Computed properties of Sc3IrO (R-3c)

The starting structure is a guess, made by putting other elements into another crystal's structure, and relaxing or resizing it with learned potentials.

Our DFT code relaxed the cell in r2SCAN, with our DFT code's soft PAW datasets, plane waves to 500 eV, Gaussian smearing of 0.1 eV. That geometry also served for the hybrid HSE06 (our DFT code). A copy was also relaxed with PBEsol (our DFT code).

Computing times, on virtual CPUs of a shared AMD EPYC server
Method | k-points | One run
r2SCAN (our DFT code) | 7×7×7 | 66 s on 1 CPU
r2SCAN (VASP) | 7×7×7 | not given
PBEsol (our DFT code) | 7×7×7 | 48 s on 1 CPU
r2SCAN+D3(BJ)-ATM (our DFT code) | 7×7×7 | 53 s on 1 CPU
HSE06 (our DFT code) | 7×7×7 | 84 s on 8 CPUs
One run is the wall time to compute the 10-atom cell from scratch, at fixed geometry with those k-points, plus any analysis of its bands, orbitals and charges, which differs between methods.

HSE06 tends to make a metal's bands too wide and its moments too large, so a GGA is often nearer to measurement. The density of states is a broadened average over interpolated bands, and can be 20% or more from the value at the Fermi level itself.

Property | Method and value
Formation energy (eV/atom) | r2SCAN gives −1.823, PBEsol gives −1.695
Volume per atom (Å³) | r2SCAN gives 16.09, PBEsol gives 15.68
Bulk modulus (GPa) | PBEsol gives 135
Density of states at E_F (states/eV per atom) | r2SCAN gives 0.95, HSE06 gives 0.71, PBEsol gives 1.02
Shear modulus (GPa) | PBEsol gives 51
Debye temperature from elasticity (K) | PBEsol gives 354

It has no band gap in r2SCAN, and the states at the Fermi level are mainly Sc d. It has none in HSE06 either.

At 0 K, PBEsol finds no imaginary vibration at the zone centre, though the machine-learned potential SevenNet-0 finds it unstable, with imaginary vibration in a supercell of 80 atoms (down to 117i cm⁻¹).

The crystal is trigonal (R-3c). Its primitive cell in extended XYZ format, in Å:
10
Lattice="5.2671 -3.059 -0.0405 5.2671 3.059 -0.0405 -3.4523 0 5.0184" pbc="T T T"
O 2.634 1.53 -0.02
O 0.907 -1.53 2.489
Sc 4.404 1.049 1.214
Sc 2.678 -1.049 3.723
Sc -0.098 0.24 3.353
Sc 7.18 -0.24 1.585
Sc 5.454 0.24 4.094
Sc 1.628 -0.24 0.843
Ir 4.404 -1.53 1.214
Ir 2.678 1.53 3.723